Relaxed point defects in PtZn2Al (F-43m)

Each is one defect in a periodic cell, named by the atoms that it adds and removes. Nearby atoms may have rearranged, and its site needn't be the most stable one. Unless it was free, the lattice is the bulk crystal's, which may come from another functional.

One Zn vacancy (Al16Pt16Zn31), relaxed in r2SCAN:
63
Lattice="-6.1044 6.1044 -6.1044 6.1044 6.1044 -6.1044 6.1044 -6.1044 -6.1044" pbc="T T T"
Zn 4.697 4.697 -16.668
Zn 3.142 3.142 -15.252
Al 4.702 4.702 -13.858
Zn 6.095 3.142 -12.299
Pt 9.034 3.129 -12.285
Zn 3.142 6.095 -12.299
Pt 3.129 9.034 -12.285
Pt 3.065 3.065 -12.222
Pt 6.028 6.028 -12.086
Zn 2.526 0.526 -11.683
Zn 0.526 2.526 -11.683
Al 4.76 1.526 -10.683
Zn 7.63 1.526 -10.683
Al 10.501 1.526 -10.683
Al 1.526 4.76 -10.683
Zn 1.526 7.63 -10.683
Al 1.526 10.501 -10.683
Zn 4.46 4.46 -10.564
Zn 0.526 0.526 -9.683
Zn 2.526 2.526 -9.683
Zn 3.142 -3.043 -9.066
Zn 6.095 -0.09 -9.066
Pt 9.034 -0.077 -9.08
Pt 3.065 -0.013 -9.143
Zn -3.043 3.142 -9.066
Pt -0.013 3.065 -9.143
Pt 6.227 3.129 -9.08
Zn 6.014 6.014 -9.148
Zn -0.09 6.095 -9.066
Pt 3.129 6.227 -9.08
Pt -0.077 9.034 -9.08
Al 4.455 4.455 -7.754
Zn 1.407 -1.408 -7.749
Zn -1.408 1.407 -7.749
Zn 4.46 1.645 -7.749
Zn 1.645 4.46 -7.749
Al 7.63 1.526 -7.63
Al 1.526 7.63 -7.63
Zn 4.697 -4.46 -7.512
Al 4.702 -1.65 -7.507
Zn 7.512 -1.645 -7.512
Zn -4.46 4.697 -7.512
Al -1.65 4.702 -7.507
Zn -1.645 7.512 -7.512
Al 1.526 1.526 -7.449
Pt 6.028 0.123 -6.181
Zn 6.014 3.061 -6.195
Pt 0.123 6.028 -6.181
Zn 3.061 6.014 -6.195
Zn 3.142 -0.09 -6.113
Zn -0.09 3.142 -6.113
Pt 6.091 6.091 -6.118
Pt 3.129 3.129 -5.982
Zn 4.697 -1.645 -4.697
Zn -1.645 4.697 -4.697
Al 1.526 -1.526 -4.578
Al -1.526 1.526 -4.578
Zn 1.526 1.526 -4.578
Al 4.578 1.526 -4.578
Al 1.526 4.578 -4.578
Pt 3.129 -0.077 -3.175
Pt -0.077 3.129 -3.175
Al 1.526 1.526 -1.708
